Relaxed crystal structures

Tc5Si3 (P63/mcm), relaxed in r2SCAN:
{"group": "P6_3/mcm", "cell": {"a": 7.065, "c": 4.957}, "sites": [["Tc", "4d", "1/3", "2/3", 0], ["Tc", "6g", 0.2396, 0, 0.25], ["Si", "6g", 0.6064, 0, 0.25]]}

Re5Si3 (I4/mcm), relaxed in r2SCAN:
{"group": "I4/mcm", "cell": {"a": 9.409, "c": 4.885}, "sites": [["Re", "4b", 0, 0.5, 0.25], ["Re", "16k", 0.0734, 0.2229, 0], ["Si", "4a", 0, 0, 0.25], ["Si", "8h", 0.1714, 0.6714, 0]]}

Re5Si3 (I4/mcm), relaxed in LDA:
{"group": "I4/mcm", "cell": {"a": 9.339, "c": 4.858}, "sites": [["Re", "4b", 0, 0.5, 0.25], ["Re", "16k", 0.0727, 0.2237, 0], ["Si", "4a", 0, 0, 0.25], ["Si", "8h", 0.1716, 0.6716, 0]]}

Mg5Si3 (P63/mcm), relaxed in r2SCAN:
{"group": "P6_3/mcm", "cell": {"a": 7.874, "c": 5.751}, "sites": [["Mg", "4d", "1/3", "2/3", 0], ["Mg", "6g", 0.2681, 0, 0.25], ["Si", "6g", 0.6168, 0, 0.25]]}

Tc5Si3 (P4/mmm), relaxed in r2SCAN:
{"group": "P4/mmm", "cell": {"a": 2.914, "c": 12.318}, "sites": [["Tc", "1a", 0, 0, 0], ["Tc", "2g", 0, 0, 0.2427], ["Tc", "2h", 0.5, 0.5, 0.3794], ["Si", "2h", 0.5, 0.5, 0.1173], ["Si", "1b", 0, 0, 0.5]]}

Tc5Si3 (P4/mmm), relaxed in r2SCAN:
{"group": "P4/mmm", "cell": {"a": 4.203, "c": 5.99}, "sites": [["Tc", "1a", 0, 0, 0], ["Tc", "4i", 0, 0.5, 0.2597], ["Si", "1c", 0.5, 0.5, 0], ["Si", "1b", 0, 0, 0.5], ["Si", "1d", 0.5, 0.5, 0.5]]}
